Relaxed structures from a DFT study of Ga on Al's site in Al7BN8 (Cm)

They can include metastable forms and reference structures, such as a clean host or a free molecule. Learned potentials proposed many of the starting structures, and made any amorphous part.

A periodic cell (Al41B6GaN48), relaxed in r2SCAN:
96
Lattice="9.7657 0 0.0055 4.8829 -9.1373 0.0027 -0.0177 0 -10.5579" pbc="T T T"
N 3.148 -0.033 -10.554
Al 4.991 -6.088 -10.54
N 12.883 -6.09 -10.535
N 8.013 -3.044 -10.534
Al 9.889 -3.048 -10.532
Al 5.019 -0.005 -10.538
N 5.433 -7.64 -9.635
Ga 7.368 -7.645 -9.636
N 10.373 -7.591 -9.631
Al 12.258 -7.584 -9.642
Al 2.486 -4.603 -9.647
N 10.372 -4.595 -9.631
N 5.49 -4.547 -9.637
Al 7.371 -4.533 -9.647
N 5.493 -1.553 -9.633
Al 7.371 -1.559 -9.644
Al 2.488 -1.498 -9.647
N 10.373 -1.497 -9.634
Al 4.952 -4.585 -7.859
Al 9.835 -4.559 -7.854
Al 4.952 -1.516 -7.856
Al 9.838 -1.534 -7.855
Al 4.938 -7.605 -7.85
Al 9.846 -7.631 -7.848
N 12.792 -7.492 -7.79
N 3.034 -4.699 -7.802
N 7.918 -4.45 -7.801
N 7.92 -1.653 -7.8
N 3.036 -1.402 -7.802
N 7.931 -7.754 -7.748
N 5.705 -9.136 -7.014
N 5.54 -6.095 -6.993
Al 7.381 -6.093 -6.973
N 10.586 -6.091 -7.01
B 12.215 -6.096 -6.992
N 5.704 -3.05 -7.015
B 7.335 -3.051 -6.997
Al 2.498 -3.05 -6.983
N 10.422 -3.047 -6.992
B 2.453 -0.001 -6.991
N 5.543 -0.008 -6.99
Al 7.381 -0.007 -6.978
N 12.746 -6.095 -5.395
N 7.863 -3.05 -5.4
N 2.98 -0.007 -5.392
Al 4.88 -6.095 -5.276
Al 9.896 -6.093 -5.253
N 3.138 -3.05 -5.259
Al 5.015 -3.049 -5.257
Al 9.762 -3.049 -5.275
Al 0.133 -0.002 -5.257
Al 4.88 -0.005 -5.275
N 8.022 -0.004 -5.254
N 8.019 -6.092 -5.249
Al 12.263 -7.651 -4.363
N 5.499 -7.591 -4.355
Al 7.381 -7.585 -4.363
N 10.381 -7.643 -4.355
N 5.498 -4.597 -4.357
Al 7.379 -4.602 -4.365
Al 2.498 -4.54 -4.369
N 10.382 -4.545 -4.354
Al 2.496 -1.562 -4.368
N 10.381 -1.552 -4.354
N 5.5 -1.501 -4.356
Al 7.381 -1.494 -4.365
Al 4.96 -7.627 -2.577
Al 9.841 -7.605 -2.577
Al 4.96 -4.559 -2.579
Al 9.841 -4.581 -2.577
Al 4.959 -1.537 -2.578
Al 9.844 -1.515 -2.576
N 12.808 -7.743 -2.518
N 7.924 -7.49 -2.518
N 7.923 -4.693 -2.524
N 3.044 -4.445 -2.524
N 3.041 -1.655 -2.526
N 7.927 -1.401 -2.521
N 5.711 -6.092 -1.735
B 7.344 -6.089 -1.722
N 10.432 -6.093 -1.717
Al 12.271 -6.093 -1.703
B 2.461 -3.05 -1.721
N 5.548 -3.047 -1.713
Al 7.389 -3.047 -1.701
N 10.595 -3.047 -1.733
N 0.666 -0.002 -1.716
Al 2.506 -0.006 -1.708
N 5.714 -0.001 -1.741
B 7.341 -0.005 -1.721
N 7.885 -6.058 -0.147
N 2.989 -3.052 -0.121
N 7.863 -0.005 -0.122
Al 9.78 -6.092 0.002
Al 4.888 -3.047 0.003
Al 9.76 -0.007 0.001

A periodic cell (Al41B6GaN48, charge +2), relaxed in r2SCAN:
96
Lattice="9.7657 0 0.0055 4.8829 -9.1373 0.0027 -0.0177 0 -10.5579" pbc="T T T"
N 8.01 -3.095 -10.539
Al 9.895 -3.075 -10.527
Al 5.057 -0.01 -10.54
Al 9.878 -6.108 -10.423
Ga 7.245 -7.808 -9.693
N 10.528 -7.642 -9.67
Al 12.36 -7.614 -9.66
N 8.124 -6.142 -9.743
Al 2.473 -1.542 -9.658
N 5.382 -7.675 -9.645
Al 2.533 -4.611 -9.636
N 5.512 -4.558 -9.641
N 10.443 -4.564 -9.589
N 5.47 -1.569 -9.628
Al 7.355 -1.571 -9.649
N 10.367 -1.511 -9.635
Al 7.368 -4.451 -9.475
N 8.212 -6.923 -8.315
Al 9.985 -7.5 -7.936
Al 4.959 -4.564 -7.855
Al 9.788 -1.559 -7.871
Al 4.955 -7.609 -7.829
N 12.827 -7.482 -7.778
N 3.072 -4.699 -7.794
Al 9.843 -4.522 -7.833
N 7.891 -1.581 -7.799
Al 4.947 -1.485 -7.848
N 2.992 -1.409 -7.756
N 7.915 -4.232 -7.697
N 10.355 -9.06 -7.024
Al 12.224 -9.1 -6.982
N 5.564 -6.092 -7.004
B 12.244 -6.068 -6.975
N 10.653 -6.035 -6.996
Al 7.38 -5.883 -7.02
Al 2.487 -3.118 -6.96
N 5.679 -3.008 -7.005
B 7.336 -2.972 -6.971
N 10.424 -3.021 -6.965
N 0.847 -0.055 -6.991
B 2.294 -0.445 -6.784
N 12.747 -6.096 -5.383
N 7.849 -3.005 -5.368
N 2.943 -0.081 -5.443
Al 4.868 -6.093 -5.288
N 8.013 -6.114 -5.319
Al 9.897 -6.094 -5.272
Al 4.99 -3.045 -5.258
Al 9.744 -3.043 -5.257
Al 4.87 -0.007 -5.296
N 7.972 0 -5.255
N 3.115 -3.072 -5.24
Al 0.064 -0.021 -5.232
Al 7.337 -7.618 -4.481
N 5.475 -7.605 -4.381
N 10.337 -7.643 -4.36
Al 12.227 -7.646 -4.366
Al 2.471 -4.561 -4.359
N 5.494 -4.6 -4.372
Al 7.367 -4.586 -4.441
N 5.464 -1.494 -4.364
N 10.352 -4.556 -4.345
Al 2.469 -1.621 -4.319
N 10.364 -1.551 -4.339
Al 7.343 -1.485 -4.348
Al 4.913 -7.67 -2.606
Al 9.833 -7.603 -2.576
N 7.877 -7.468 -2.595
N 7.882 -4.78 -2.567
Al 9.834 -4.613 -2.569
Al 4.919 -4.545 -2.607
Al 4.949 -1.546 -2.582
Al 9.816 -1.54 -2.568
N 12.777 -7.751 -2.524
N 3.014 -4.465 -2.517
N 3.033 -1.67 -2.516
N 7.902 -1.428 -2.515
B 7.203 -6.121 -2.231
N 5.749 -6.115 -1.803
N 5.689 -0.012 -1.754
N 10.369 -6.105 -1.651
Al 12.237 -6.111 -1.69
B 2.445 -3.076 -1.713
N 5.532 -3.067 -1.723
Al 7.361 -3.083 -1.702
N 10.571 -3.07 -1.73
N 0.652 -0.014 -1.728
Al 2.481 -0.028 -1.74
B 7.322 -0.029 -1.726
N 7.866 -0.051 -0.153
N 2.995 -3.066 -0.126
Al 5.043 -6.085 -0.003
N 12.948 -6.093 0.004
Al 4.888 -3.058 -0.004
N 3.18 -0.074 -0.025
Al 9.73 -0.061 -0.027

A periodic cell (Al41B6GaN48, charge +4), relaxed in r2SCAN:
96
Lattice="9.7657 0 0.0055 4.8829 -9.1373 0.0027 -0.0177 0 -10.5579" pbc="T T T"
Al 9.971 -6.15 -10.485
N 8.009 -3.086 -10.534
Al 9.885 -3.063 -10.546
Ga 7.235 -7.874 -9.716
N 10.522 -7.667 -9.674
Al 12.364 -7.632 -9.676
N 5.431 -7.658 -9.642
Al 2.528 -4.63 -9.636
N 5.515 -4.576 -9.637
N 10.391 -4.587 -9.595
Al 2.47 -1.56 -9.647
N 5.468 -1.583 -9.627
Al 7.358 -1.558 -9.649
N 10.367 -1.51 -9.635
N 8.24 -6.093 -9.546
Al 7.343 -4.374 -9.443
N 8.28 -6.764 -8.355
Al 10.074 -7.557 -7.926
Al 4.936 -4.561 -7.852
Al 9.788 -1.548 -7.869
Al 4.94 -7.609 -7.818
N 12.805 -7.483 -7.794
N 3.045 -4.711 -7.804
Al 9.831 -4.487 -7.808
N 7.888 -1.583 -7.799
Al 4.942 -1.501 -7.848
N 2.99 -1.401 -7.762
N 7.911 -4.207 -7.681
N 10.362 -9.088 -7.014
Al 12.233 -9.118 -6.97
N 5.56 -6.092 -7.015
B 12.26 -6.072 -7.006
N 10.614 -6.032 -7.004
Al 7.353 -5.815 -6.96
Al 2.488 -3.111 -6.955
N 5.674 -3.017 -7.005
N 10.428 -3.005 -6.963
N 0.848 -0.038 -7.001
B 7.33 -2.95 -6.949
B 2.291 -0.444 -6.777
N 12.721 -6.099 -5.416
N 7.843 -3.003 -5.366
N 2.937 -0.078 -5.441
Al 4.864 -6.097 -5.286
N 8.006 -6.106 -5.305
Al 9.881 -6.098 -5.254
Al 4.988 -3.045 -5.254
Al 9.742 -3.033 -5.252
Al 4.861 -0.017 -5.287
N 7.977 -0.005 -5.254
N 3.116 -3.072 -5.244
Al 0.066 -0.021 -5.229
Al 7.33 -7.617 -4.477
Al 12.223 -7.656 -4.373
N 5.469 -7.602 -4.383
N 10.335 -7.648 -4.371
Al 2.463 -4.554 -4.37
N 5.487 -4.606 -4.376
Al 7.363 -4.575 -4.418
N 10.346 -4.555 -4.354
N 5.462 -1.498 -4.362
Al 2.469 -1.624 -4.318
Al 7.34 -1.484 -4.34
N 10.368 -1.547 -4.339
Al 4.912 -7.676 -2.611
Al 9.83 -7.621 -2.594
N 7.874 -7.473 -2.586
N 7.879 -4.777 -2.554
Al 9.828 -4.608 -2.58
Al 4.915 -4.545 -2.613
Al 4.947 -1.554 -2.586
Al 9.816 -1.54 -2.574
N 12.777 -7.76 -2.532
N 3.009 -4.463 -2.526
N 3.029 -1.684 -2.508
N 7.902 -1.428 -2.512
B 7.199 -6.122 -2.236
N 5.746 -6.119 -1.796
Al 2.481 -0.038 -1.757
N 5.692 -0.017 -1.764
N 10.379 -6.115 -1.687
Al 12.251 -6.116 -1.721
B 2.441 -3.083 -1.732
N 5.524 -3.073 -1.718
Al 7.356 -3.079 -1.7
N 10.568 -3.075 -1.735
N 0.656 -0.014 -1.724
B 7.328 -0.031 -1.744
N 7.867 -0.05 -0.156
N 2.971 -3.085 -0.116
Al 5.023 -6.078 -0.021
N 12.93 -6.104 -0.003
Al 4.887 -3.068 -0.006
N 3.198 -0.066 -0.015
Al 9.728 -0.068 -0.036
Al 5.101 -0.039 -0.003

A periodic cell (Al41B6GaN48, charge -2), relaxed in r2SCAN:
96
Lattice="9.7657 0 0.0055 4.8829 -9.1373 0.0027 -0.0177 0 -10.5579" pbc="T T T"
N 7.986 -3.049 -10.523
Al 9.862 -3.029 -10.537
N 3.119 -0.019 -10.547
Al 4.99 -0.018 -10.543
N 10.366 -7.597 -9.659
Al 12.256 -7.587 -9.713
Al 2.484 -4.595 -9.719
N 10.367 -4.583 -9.658
N 5.428 -7.628 -9.635
Ga 7.359 -7.625 -9.641
N 5.488 -4.551 -9.639
Al 7.365 -4.545 -9.648
N 5.476 -1.56 -9.623
Al 7.354 -1.568 -9.62
Al 2.471 -1.481 -9.627
N 10.355 -1.485 -9.624
Al 4.924 -7.593 -7.85
Al 9.837 -7.627 -7.874
N 12.78 -7.504 -7.871
N 3.027 -4.676 -7.885
Al 4.94 -4.591 -7.86
Al 9.827 -4.558 -7.879
N 7.911 -4.451 -7.804
N 7.908 -1.652 -7.778
Al 4.942 -1.514 -7.848
Al 9.826 -1.529 -7.845
N 3.025 -1.397 -7.783
N 7.923 -7.752 -7.75
N 10.555 -6.089 -7.064
B 12.213 -6.096 -7.079
N 5.695 -9.133 -7.014
N 10.422 -9.136 -6.996
Al 12.264 -9.11 -6.967
N 5.524 -6.093 -6.969
Al 7.366 -6.091 -6.96
Al 2.498 -3.078 -6.975
N 10.42 -3.05 -7.002
N 5.696 -3.047 -7.015
B 7.336 -3.038 -6.981
B 2.458 -0.004 -6.98
N 12.709 -6.092 -5.616
N 7.875 -3.037 -5.404
N 2.992 -0.013 -5.397
Al 5.005 -9.133 -5.252
Al 9.781 -9.126 -5.266
N 8.036 -6.089 -5.252
Al 9.928 -6.091 -5.269
Al 9.782 -3.058 -5.27
Al 5.005 -3.049 -5.253
N 12.896 -9.093 -5.235
Al 4.809 -6.092 -5.212
N 3.13 -3.09 -5.242
N 5.526 -7.61 -4.368
Al 7.392 -7.584 -4.356
N 10.402 -7.632 -4.362
N 5.525 -4.572 -4.371
Al 7.389 -4.599 -4.359
N 10.404 -4.549 -4.361
Al 2.495 -1.579 -4.362
N 5.495 -1.498 -4.358
Al 7.38 -1.468 -4.359
N 10.375 -1.549 -4.357
Al 12.33 -7.508 -4.286
Al 2.565 -4.675 -4.293
Al 4.856 -7.552 -2.613
Al 9.882 -7.614 -2.579
Al 4.855 -4.628 -2.616
Al 9.881 -4.567 -2.58
Al 4.933 -1.56 -2.577
Al 9.819 -1.486 -2.574
N 7.952 -7.478 -2.517
N 7.949 -4.703 -2.521
N 3.022 -1.577 -2.526
N 7.911 -1.473 -2.52
N 12.742 -7.959 -2.42
N 2.977 -4.222 -2.426
Al 12.355 -6.09 -1.91
N 5.521 -9.091 -1.729
Al 7.364 -9.094 -1.713
N 5.754 -6.09 -1.722
B 7.364 -6.081 -1.729
N 10.472 -6.09 -1.742
N 5.521 -3.09 -1.73
Al 7.365 -3.089 -1.705
B 2.445 -2.97 -1.703
N 10.557 -2.995 -1.719
N 5.678 -0.05 -1.725
B 7.325 -0.078 -1.701
N 7.912 -6.052 -0.146
N 12.898 -6.088 -0.062
N 2.978 -2.997 -0.088
N 7.852 -0.054 -0.089
Al 14.628 -9.134 -0.007
Al 5 -6.085 -0.005
Al 9.809 -6.088 -0.034
Al 4.873 -3.051 -0.009

A periodic cell (Al41B6GaN48, charge -4), relaxed in r2SCAN:
96
Lattice="9.7657 0 0.0055 4.8829 -9.1373 0.0027 -0.0177 0 -10.5579" pbc="T T T"
Al 4.877 -9.128 -10.544
N 7.995 -9.085 -10.487
Al 4.883 -3.062 -10.542
N 7.987 -3.095 -10.488
Al 9.86 -3.039 -10.513
Al 4.981 -0.008 -10.516
N 10.4 -7.609 -9.651
Al 12.278 -7.593 -9.696
Al 2.496 -4.597 -9.701
N 5.455 -7.627 -9.632
Al 7.434 -4.698 -9.569
N 5.511 -4.562 -9.635
N 10.385 -4.581 -9.649
N 5.479 -1.558 -9.607
Al 7.364 -1.592 -9.598
N 10.364 -1.492 -9.605
Al 2.485 -1.446 -9.592
Ga 7.444 -7.413 -9.501
Al 9.76 -7.601 -7.879
N 12.815 -7.504 -7.858
N 3.051 -4.696 -7.871
Al 4.98 -4.589 -7.856
Al 9.759 -4.605 -7.881
Al 4.972 -7.615 -7.845
N 7.909 -1.593 -7.761
Al 9.819 -1.553 -7.824
Al 4.937 -1.506 -7.825
N 7.876 -4.257 -7.695
N 3.027 -1.472 -7.748
N 7.906 -7.975 -7.584
Al 7.442 -6.118 -7.15
B 12.239 -6.101 -7.077
N 10.423 -9.12 -6.982
Al 12.263 -9.081 -6.951
N 5.563 -6.1 -6.986
N 10.59 -6.099 -7.046
Al 2.495 -3.124 -6.954
N 10.415 -3.087 -6.991
N 5.679 -3.02 -6.987
B 7.35 -2.99 -6.953
N 0.798 -0.049 -6.977
B 2.469 -0.091 -6.909
N 12.743 -6.1 -5.616
N 7.879 -2.992 -5.363
Al 9.781 -9.134 -5.252
Al 4.848 -6.099 -5.252
N 8.035 -6.092 -5.323
Al 9.921 -6.097 -5.275
Al 9.784 -3.068 -5.258
N 2.994 -0.083 -5.313
N 12.887 -9.085 -5.203
N 3.121 -3.113 -5.206
Al 4.993 -3.044 -5.24
Al 0.111 -0.015 -5.235
N 5.521 -7.615 -4.371
Al 7.396 -7.591 -4.409
N 10.409 -7.632 -4.354
N 5.519 -4.578 -4.379
Al 7.392 -4.596 -4.426
N 10.416 -4.563 -4.354
Al 12.336 -7.486 -4.267
Al 2.575 -4.712 -4.268
Al 2.493 -1.61 -4.304
N 10.371 -1.563 -4.322
N 5.495 -1.503 -4.325
Al 7.38 -1.461 -4.323
Al 4.868 -7.568 -2.609
Al 9.878 -7.608 -2.575
N 7.951 -7.49 -2.583
N 7.951 -4.664 -2.614
Al 4.867 -4.615 -2.614
Al 9.878 -4.574 -2.578
N 3.029 -1.58 -2.471
Al 4.94 -1.555 -2.544
N 7.917 -1.47 -2.482
Al 9.824 -1.494 -2.542
N 12.756 -7.964 -2.403
N 2.993 -4.219 -2.401
Al 12.35 -6.091 -1.898
N 5.73 -6.089 -1.764
B 7.381 -6.065 -1.82
N 5.537 -9.095 -1.715
Al 7.383 -9.06 -1.673
N 10.472 -6.092 -1.723
N 5.536 -3.09 -1.715
Al 7.382 -3.115 -1.682
B 2.468 -2.966 -1.664
N 10.564 -3.003 -1.696
B 7.346 -0.083 -1.671
N 5.683 -0.043 -1.702
N 7.905 -6.012 -0.392
N 12.914 -6.088 -0.056
N 2.996 -2.982 -0.062
N 7.875 -0.069 -0.075
Al 5.031 -6.091 -0.007
Al 9.755 -6.097 0.002

A periodic cell (Al41B6GaN48, charge -3, atomic moments summing to 0.5 μB), relaxed in r2SCAN:
96
Lattice="9.7657 0 0.0055 4.8829 -9.1373 0.0027 -0.0177 0 -10.5579" pbc="T T T"
N 7.992 -9.114 -10.518
N 7.981 -3.076 -10.509
Al 9.856 -3.033 -10.532
Al 4.98 -0.011 -10.535
N 10.376 -7.6 -9.659
Al 12.262 -7.587 -9.712
Al 2.486 -4.593 -9.715
N 10.371 -4.58 -9.659
N 5.434 -7.627 -9.639
Ga 7.395 -7.513 -9.577
N 5.498 -4.556 -9.641
Al 7.398 -4.626 -9.611
N 5.473 -1.556 -9.622
Al 7.355 -1.58 -9.617
Al 2.474 -1.462 -9.616
N 10.355 -1.488 -9.621
Al 4.941 -7.602 -7.853
Al 9.799 -7.615 -7.878
N 12.791 -7.503 -7.871
N 3.036 -4.686 -7.884
Al 4.956 -4.587 -7.863
Al 9.793 -4.575 -7.883
N 7.907 -1.616 -7.778
Al 4.937 -1.51 -7.843
Al 9.821 -1.538 -7.84
N 3.024 -1.437 -7.773
N 7.913 -7.881 -7.663
N 7.893 -4.326 -7.743
Al 7.404 -6.1 -7.071
N 10.567 -6.092 -7.06
B 12.222 -6.096 -7.086
N 10.421 -9.128 -6.995
Al 12.262 -9.094 -6.964
N 5.543 -6.095 -6.986
Al 2.496 -3.099 -6.971
N 10.417 -3.065 -7
N 5.686 -3.03 -7.006
B 7.343 -3.011 -6.974
N 0.801 -0.019 -7.003
B 2.462 -0.047 -6.95
N 12.721 -6.094 -5.623
N 7.872 -3.009 -5.385
N 2.989 -0.049 -5.362
Al 9.777 -9.128 -5.266
N 8.026 -6.089 -5.301
Al 9.916 -6.092 -5.278
Al 9.778 -3.061 -5.269
Al 4.995 -3.046 -5.254
Al 0.112 -0.003 -5.252
N 12.888 -9.087 -5.223
Al 4.824 -6.093 -5.241
N 3.121 -3.1 -5.229
N 5.519 -7.61 -4.377
Al 7.389 -7.587 -4.392
N 10.401 -7.63 -4.365
N 5.518 -4.574 -4.381
Al 7.386 -4.594 -4.401
N 10.406 -4.555 -4.365
Al 12.329 -7.494 -4.282
Al 2.566 -4.693 -4.287
Al 2.489 -1.593 -4.339
N 10.368 -1.554 -4.346
N 5.489 -1.498 -4.349
Al 7.375 -1.463 -4.345
Al 4.858 -7.56 -2.619
Al 9.876 -7.609 -2.584
N 7.947 -7.484 -2.561
N 7.945 -4.685 -2.577
Al 4.858 -4.62 -2.62
Al 9.874 -4.569 -2.586
Al 4.932 -1.556 -2.567
Al 9.816 -1.489 -2.565
N 3.021 -1.576 -2.503
N 7.908 -1.469 -2.505
N 12.745 -7.961 -2.416
N 2.981 -4.218 -2.42
Al 12.349 -6.089 -1.91
N 5.737 -6.089 -1.752
B 7.369 -6.075 -1.784
N 5.523 -9.093 -1.729
Al 7.367 -9.074 -1.697
N 10.469 -6.089 -1.741
N 5.524 -3.088 -1.728
Al 7.369 -3.102 -1.7
B 2.452 -2.966 -1.69
N 10.555 -2.998 -1.715
B 7.33 -0.079 -1.692
N 5.675 -0.045 -1.72
N 7.91 -6.032 -0.297
N 12.903 -6.085 -0.065
N 2.984 -2.987 -0.082
N 7.861 -0.059 -0.087
Al 14.641 -9.13 0
Al 5.013 -6.086 -0.013
Al 9.784 -6.09 -0.025
Al 4.885 -3.056 -0.001

A periodic cell (Al41B6GaN48, charge -1, atomic moments summing to 0.4 μB), relaxed in r2SCAN:
96
Lattice="9.7657 0 0.0055 4.8829 -9.1373 0.0027 -0.0177 0 -10.5579" pbc="T T T"
N 3.129 -0.023 -10.552
N 7.995 -3.046 -10.531
Al 9.871 -3.035 -10.537
Al 5.001 -0.011 -10.541
Al 12.255 -7.584 -9.681
Al 2.483 -4.596 -9.687
N 5.427 -7.631 -9.637
Ga 7.359 -7.631 -9.642
N 10.367 -7.592 -9.648
N 10.367 -4.587 -9.649
N 5.485 -4.549 -9.64
Al 7.365 -4.539 -9.65
N 5.48 -1.558 -9.632
Al 7.358 -1.564 -9.634
Al 2.475 -1.486 -9.638
N 10.36 -1.487 -9.632
Al 4.928 -7.597 -7.852
Al 9.838 -7.628 -7.865
Al 4.943 -4.586 -7.861
Al 9.829 -4.556 -7.87
Al 4.944 -1.514 -7.856
Al 9.828 -1.529 -7.853
N 7.924 -7.75 -7.752
N 12.781 -7.497 -7.834
N 3.027 -4.686 -7.848
N 7.912 -4.45 -7.804
N 7.911 -1.655 -7.791
N 3.027 -1.394 -7.794
N 5.695 -9.133 -7.016
Al 12.261 -9.129 -6.976
N 5.526 -6.092 -6.978
Al 7.367 -6.091 -6.967
N 10.566 -6.089 -7.041
B 12.207 -6.094 -7.046
Al 2.495 -3.061 -6.985
N 5.696 -3.046 -7.017
B 7.333 -3.044 -6.991
N 10.418 -3.046 -6.999
B 2.455 0.001 -6.988
N 5.538 -0.002 -6.997
N 12.722 -6.092 -5.521
N 7.867 -3.042 -5.406
N 2.984 -0.009 -5.399
Al 5.007 -9.136 -5.257
Al 9.769 -9.133 -5.271
N 8.028 -6.088 -5.253
Al 9.911 -6.091 -5.262
N 3.128 -3.07 -5.255
Al 9.77 -3.051 -5.275
Al 5.006 -3.046 -5.257
N 12.895 -9.114 -5.246
Al 4.841 -6.092 -5.238
N 5.515 -7.604 -4.367
Al 7.387 -7.583 -4.363
N 10.396 -7.637 -4.362
N 5.513 -4.578 -4.368
Al 7.384 -4.599 -4.365
N 10.397 -4.544 -4.362
Al 2.494 -1.568 -4.368
N 5.496 -1.498 -4.36
Al 7.38 -1.48 -4.365
N 10.377 -1.549 -4.359
Al 12.3 -7.58 -4.327
Al 2.535 -4.604 -4.334
Al 4.901 -7.579 -2.603
Al 9.863 -7.609 -2.581
Al 4.901 -4.602 -2.604
Al 9.862 -4.573 -2.582
Al 4.942 -1.551 -2.58
Al 9.827 -1.494 -2.579
N 12.767 -7.871 -2.462
N 7.94 -7.481 -2.52
N 7.938 -4.698 -2.525
N 3.002 -4.31 -2.469
N 3.027 -1.608 -2.528
N 7.914 -1.441 -2.522
Al 12.321 -6.09 -1.816
N 5.528 -9.106 -1.728
Al 7.371 -9.113 -1.711
N 5.734 -6.09 -1.726
B 7.36 -6.083 -1.725
N 10.458 -6.09 -1.735
N 5.529 -3.075 -1.727
Al 7.372 -3.071 -1.706
B 2.445 -3 -1.711
N 10.569 -3.016 -1.728
N 5.69 -0.029 -1.734
B 7.325 -0.048 -1.709
N 7.9 -6.054 -0.15
N 2.978 -3.019 -0.106
N 7.853 -0.032 -0.107
Al 14.632 -9.136 -0.007
Al 4.999 -6.085 0.004
Al 9.796 -6.088 -0.022
N 12.893 -6.087 -0.028
Al 4.876 -3.05 -0.007

A periodic cell (Al41B6GaN48, charge +1, atomic moments summing to 0.7 μB), relaxed in r2SCAN:
96
Lattice="9.7657 0 0.0055 4.8829 -9.1373 0.0027 -0.0177 0 -10.5579" pbc="T T T"
Al 4.859 -3.05 -10.553
Al 4.992 -6.081 -10.544
N 12.893 -6.085 -10.54
Al 9.879 -3.051 -10.534
N 8.005 -3.031 -10.538
N 3.142 -0.034 -10.545
Al 5.021 0.001 -10.54
Ga 7.353 -7.594 -9.746
N 10.427 -7.584 -9.677
Al 12.295 -7.588 -9.662
Al 7.371 -4.52 -9.658
N 5.433 -7.646 -9.63
Al 2.481 -4.61 -9.646
N 10.364 -4.598 -9.631
N 5.495 -4.546 -9.637
N 5.463 -1.551 -9.621
Al 7.349 -1.553 -9.649
Al 2.467 -1.495 -9.638
N 10.362 -1.501 -9.624
N 8.119 -7.267 -8.027
Al 9.97 -7.558 -7.897
Al 4.956 -4.584 -7.863
Al 9.828 -4.558 -7.857
Al 9.792 -1.572 -7.868
Al 4.968 -7.615 -7.84
N 12.815 -7.504 -7.791
N 3.05 -4.714 -7.803
N 7.912 -4.355 -7.803
N 7.893 -1.629 -7.799
Al 4.946 -1.507 -7.844
N 2.994 -1.42 -7.733
N 10.391 -9.109 -7.008
Al 12.246 -9.132 -6.976
N 5.546 -6.098 -6.985
N 10.633 -6.059 -6.999
B 12.238 -6.083 -6.977
Al 7.369 -5.943 -6.965
Al 2.481 -3.129 -6.957
N 10.414 -3.054 -6.984
N 5.686 -3.039 -7.01
B 7.323 -3.019 -7.001
N 0.844 -0.066 -6.978
B 2.303 -0.434 -6.765
N 12.75 -6.104 -5.385
N 7.85 -3.045 -5.399
N 2.946 -0.075 -5.416
Al 4.877 -6.099 -5.266
N 8.014 -6.1 -5.261
Al 9.895 -6.097 -5.259
Al 9.746 -3.059 -5.267
Al 4.871 -0.016 -5.289
N 7.996 -0.008 -5.255
N 3.125 -3.072 -5.243
Al 5.004 -3.058 -5.25
Al 0.09 -0.015 -5.214
N 10.355 -7.656 -4.369
Al 12.243 -7.655 -4.358
N 5.49 -7.603 -4.357
Al 7.36 -7.591 -4.376
N 5.495 -4.602 -4.355
Al 7.374 -4.601 -4.362
N 10.376 -4.552 -4.357
N 5.48 -1.503 -4.362
Al 7.361 -1.499 -4.36
Al 2.49 -4.561 -4.348
Al 2.479 -1.621 -4.307
N 10.37 -1.565 -4.34
Al 4.955 -7.631 -2.573
Al 9.835 -7.611 -2.583
Al 4.955 -4.558 -2.575
Al 9.839 -4.584 -2.581
Al 4.959 -1.54 -2.575
Al 9.83 -1.52 -2.561
N 12.803 -7.749 -2.521
N 7.919 -7.5 -2.538
N 7.922 -4.685 -2.538
N 3.04 -4.446 -2.511
N 3.043 -1.665 -2.502
N 7.918 -1.401 -2.525
B 7.341 -6.072 -1.75
N 5.705 -6.094 -1.741
N 10.432 -6.097 -1.732
Al 12.268 -6.099 -1.705
B 2.451 -3.062 -1.708
N 10.589 -3.053 -1.727
N 5.542 -3.048 -1.708
Al 7.382 -3.045 -1.705
N 0.664 -0.006 -1.712
Al 2.504 -0.01 -1.714
N 5.708 -0.005 -1.744
B 7.335 -0.007 -1.727
N 7.891 -6.022 -0.21
N 2.978 -3.049 -0.1
N 7.864 -0.014 -0.129
Al 9.788 -6.09 -0.015
Al 9.754 -0.017 -0.001
